Relaxed structures from a DFT study of Rh(EtCp)(chd) adsorbed on Rh(211)

They can include metastable forms and reference structures, such as a clean host or a free molecule. Learned potentials proposed many of the starting structures, and made any amorphous part.

A slab (C13H17Rh121), relaxed in rev-vdW-DF2 with the first 60 atoms held:
151
Lattice="13.4753 0 0 -2.6951 13.2031 0 0 0 27.5" pbc="T T F"
Rh 6.738 0 6
Rh -0.27 1.32 6
Rh 6.199 2.641 6
Rh -0.808 3.961 6
Rh 5.66 5.281 6
Rh -1.347 6.601 6
Rh 5.121 7.922 6
Rh -1.887 9.242 6
Rh 4.582 10.562 6
Rh -2.426 11.883 6
Rh 2.156 0.44 6.778
Rh 8.624 1.76 6.778
Rh 1.617 3.081 6.778
Rh 8.085 4.401 6.778
Rh 1.078 5.721 6.778
Rh 7.546 7.042 6.778
Rh 0.539 8.362 6.778
Rh 7.007 9.682 6.778
Rh 0 11.002 6.778
Rh 6.468 12.323 6.778
Rh 11.05 0.88 7.556
Rh 4.043 2.2 7.556
Rh 10.511 3.521 7.556
Rh 3.504 4.841 7.556
Rh 9.972 6.161 7.556
Rh 2.965 7.482 7.556
Rh 9.433 8.802 7.556
Rh 2.426 10.122 7.556
Rh 8.894 11.443 7.556
Rh 1.887 12.763 7.556
Rh 0 0 8.334
Rh 6.468 1.32 8.334
Rh -0.539 2.641 8.334
Rh 5.929 3.961 8.334
Rh -1.078 5.281 8.334
Rh 5.39 6.601 8.334
Rh -1.617 7.922 8.334
Rh 4.851 9.242 8.334
Rh -2.156 10.562 8.334
Rh 4.312 11.883 8.334
Rh 8.894 0.44 9.112
Rh 1.887 1.76 9.112
Rh 8.355 3.081 9.112
Rh 1.347 4.401 9.112
Rh 7.816 5.721 9.112
Rh 0.808 7.042 9.112
Rh 7.277 8.362 9.112
Rh 0.27 9.682 9.112
Rh 6.738 11.002 9.112
Rh -0.269 12.323 9.112
Rh 4.312 0.88 9.89
Rh 10.78 2.2 9.89
Rh 3.773 3.521 9.89
Rh 10.241 4.841 9.89
Rh 3.234 6.161 9.89
Rh 9.702 7.482 9.89
Rh 2.695 8.802 9.89
Rh 9.163 10.122 9.89
Rh 2.156 11.443 9.89
Rh 8.624 12.763 9.89
Rh 13.184 1.319 10.648
Rh 12.645 3.955 10.645
Rh 12.108 6.593 10.634
Rh 4.572 10.559 10.645
Rh 11.03 11.883 10.644
Rh 6.181 2.639 10.651
Rh 5.64 5.284 10.662
Rh 5.104 7.921 10.66
Rh 11.57 9.233 10.657
Rh 4.022 13.198 10.65
Rh 2.128 0.435 11.392
Rh 8.594 1.749 11.395
Rh 1.583 3.091 11.413
Rh 8.054 4.399 11.397
Rh 1.045 5.72 11.402
Rh 7.515 7.044 11.406
Rh 0.504 8.337 11.438
Rh 6.98 9.676 11.402
Rh -0.024 10.989 11.396
Rh 6.438 12.313 11.397
Rh 11.048 0.853 12.203
Rh 4.042 2.214 12.176
Rh 10.505 3.509 12.178
Rh 3.505 4.858 12.187
Rh 9.957 6.178 12.188
Rh 2.942 7.479 12.197
Rh 9.416 8.818 12.196
Rh 2.415 10.111 12.167
Rh 8.896 11.432 12.187
Rh 1.888 12.764 12.169
Rh 0.013 0.003 13.008
Rh 6.468 1.324 13.036
Rh 12.931 2.63 13.031
Rh 5.922 3.963 13.036
Rh 12.365 5.263 12.968
Rh 11.84 7.927 13.041
Rh 4.848 9.245 13.037
Rh -2.137 10.584 13.001
Rh 4.302 11.886 13.033
Rh 5.371 6.598 13.056
Rh 8.875 0.427 13.695
Rh 1.878 1.756 13.695
Rh 8.335 3.076 13.69
Rh 1.339 4.37 13.693
Rh 7.8 5.722 13.701
Rh 7.268 8.359 13.71
Rh 0.234 9.712 13.735
Rh 6.713 11.004 13.691
Rh -0.274 12.344 13.696
Rh 0.709 7.007 13.816
Rh 4.262 0.878 14.411
Rh 10.714 2.187 14.412
Rh 3.74 3.495 14.412
Rh 10.167 4.808 14.413
Rh 9.682 7.448 14.44
Rh 2.655 8.85 14.41
Rh 2.103 11.459 14.403
Rh 8.607 12.784 14.446
Rh 3.175 6.223 14.514
Rh 9.15 10.098 14.501
Rh -1.858 9.245 15.333
H -1.218 6.136 15.59
H 0.724 4.775 15.714
C -0.279 6.689 15.736
C 0.902 5.871 15.797
H 1.344 9.156 16.006
H 6.809 8.344 16.076
C 9.632 11.367 16.167
H -1.696 12.103 16.258
C 2.142 6.315 16.397
C 11.087 11.277 16.424
H 9.119 12.348 16.387
C -0.407 7.958 16.464
C 9.041 10.113 16.642
H 7.004 10.745 16.735
H 2.739 5.504 16.848
C 0.936 8.557 16.872
C 7.009 8.616 17.133
C 10.168 9.312 17.152
C 7.653 9.998 17.226
C 11.343 10.138 17.238
C 2 7.529 17.31
H -1.066 7.803 17.337
H 2.967 8.04 17.449
H 7.649 7.827 17.556
H 10.028 8.38 17.7
H 6.045 8.597 17.662
H 0.813 9.313 17.665
H -1.272 9.99 17.887
H 1.717 7.134 18.307
H 7.719 10.291 18.293

A slab (C13H17Rh121), relaxed in rev-vdW-DF2 with the first 60 atoms held:
151
Lattice="13.4753 0 0 -2.6951 13.2031 0 0 0 27.5" pbc="T T F"
Rh 6.738 0 6
Rh -0.27 1.32 6
Rh 6.199 2.641 6
Rh -0.808 3.961 6
Rh 5.66 5.281 6
Rh -1.347 6.601 6
Rh 5.121 7.922 6
Rh -1.887 9.242 6
Rh 4.582 10.562 6
Rh -2.426 11.883 6
Rh 2.156 0.44 6.778
Rh 8.624 1.76 6.778
Rh 1.617 3.081 6.778
Rh 8.085 4.401 6.778
Rh 1.078 5.721 6.778
Rh 7.546 7.042 6.778
Rh 0.539 8.362 6.778
Rh 7.007 9.682 6.778
Rh 0 11.002 6.778
Rh 6.468 12.323 6.778
Rh 11.05 0.88 7.556
Rh 4.043 2.2 7.556
Rh 10.511 3.521 7.556
Rh 3.504 4.841 7.556
Rh 9.972 6.161 7.556
Rh 2.965 7.482 7.556
Rh 9.433 8.802 7.556
Rh 2.426 10.122 7.556
Rh 8.894 11.443 7.556
Rh 1.887 12.763 7.556
Rh 0 0 8.334
Rh 6.468 1.32 8.334
Rh -0.539 2.641 8.334
Rh 5.929 3.961 8.334
Rh -1.078 5.281 8.334
Rh 5.39 6.601 8.334
Rh -1.617 7.922 8.334
Rh 4.851 9.242 8.334
Rh -2.156 10.562 8.334
Rh 4.312 11.883 8.334
Rh 8.894 0.44 9.112
Rh 1.887 1.76 9.112
Rh 8.355 3.081 9.112
Rh 1.347 4.401 9.112
Rh 7.816 5.721 9.112
Rh 0.808 7.042 9.112
Rh 7.277 8.362 9.112
Rh 0.27 9.682 9.112
Rh 6.738 11.002 9.112
Rh -0.269 12.323 9.112
Rh 4.312 0.88 9.89
Rh 10.78 2.2 9.89
Rh 3.773 3.521 9.89
Rh 10.241 4.841 9.89
Rh 3.234 6.161 9.89
Rh 9.702 7.482 9.89
Rh 2.695 8.802 9.89
Rh 9.163 10.122 9.89
Rh 2.156 11.443 9.89
Rh 8.624 12.763 9.89
Rh 13.187 1.312 10.648
Rh 5.637 5.279 10.65
Rh 12.109 6.601 10.649
Rh 6.172 2.634 10.66
Rh 12.65 3.958 10.65
Rh 5.095 7.923 10.652
Rh 11.571 9.24 10.653
Rh 4.558 10.559 10.655
Rh 11.033 11.877 10.652
Rh 4.019 13.197 10.655
Rh 2.125 0.443 11.402
Rh 8.589 1.752 11.392
Rh 1.593 3.07 11.397
Rh 8.054 4.395 11.389
Rh 1.052 5.715 11.407
Rh 7.521 7.039 11.382
Rh 0.511 8.346 11.404
Rh 6.974 9.677 11.394
Rh -0.029 10.996 11.395
Rh 6.434 12.315 11.394
Rh 11.045 0.881 12.175
Rh 4.032 2.223 12.223
Rh 10.508 3.521 12.173
Rh 3.511 4.844 12.198
Rh 9.978 6.161 12.172
Rh 2.967 7.466 12.208
Rh 9.435 8.803 12.176
Rh 2.423 10.116 12.18
Rh 8.893 11.444 12.178
Rh 1.877 12.778 12.188
Rh 6.472 1.324 13.041
Rh 12.931 2.631 13.015
Rh 5.936 3.964 13.002
Rh 12.393 5.287 13.022
Rh 5.409 6.611 13
Rh 11.852 7.926 13.034
Rh 4.853 9.247 13.042
Rh -2.156 10.563 13.039
Rh 4.309 11.886 13.038
Rh 10.769 13.193 13.034
Rh 8.879 0.438 13.695
Rh 1.866 1.757 13.698
Rh 8.349 3.078 13.691
Rh 1.314 4.385 13.664
Rh 7.821 5.73 13.682
Rh 0.793 7.041 13.715
Rh 7.272 8.362 13.692
Rh 0.253 9.678 13.697
Rh 6.727 11.001 13.695
Rh -0.291 12.314 13.693
Rh 4.241 0.844 14.428
Rh 10.721 2.187 14.412
Rh 10.182 4.83 14.412
Rh 9.65 7.47 14.415
Rh 2.628 8.808 14.419
Rh 9.108 10.112 14.415
Rh 2.094 11.424 14.41
Rh 8.563 12.754 14.416
Rh 3.226 6.168 14.487
Rh 3.754 3.499 14.6
H 6.228 4.42 15.53
H -0.651 3.214 15.654
C 5.2 4.562 15.881
H -0.845 5.75 15.945
H 5.242 6.8 16.028
C 4.614 5.904 16.069
Rh 1.772 4.625 16.206
H 5.91 2.001 16.527
C -0.163 3.726 16.494
H 3.589 0.92 16.583
C 4.519 3.616 16.715
C -0.281 5.144 16.663
C 3.574 5.745 17.085
H 0.981 2.034 17.17
C 5.133 2.341 17.233
C 0.712 3.071 17.398
C 4.139 1.214 17.508
C 3.512 4.366 17.481
C 0.52 5.708 17.689
H 3.192 6.579 17.671
H 0.625 6.798 17.692
H 4.646 0.318 17.892
H 3.366 1.515 18.232
H 5.658 2.59 18.178
H 3.17 4.025 18.457
C 0.705 3.476 18.855
C 0.713 5.01 19.013
H -0.199 3.043 19.322
H 1.554 3.02 19.386
H 1.658 5.352 19.469
H -0.081 5.339 19.709
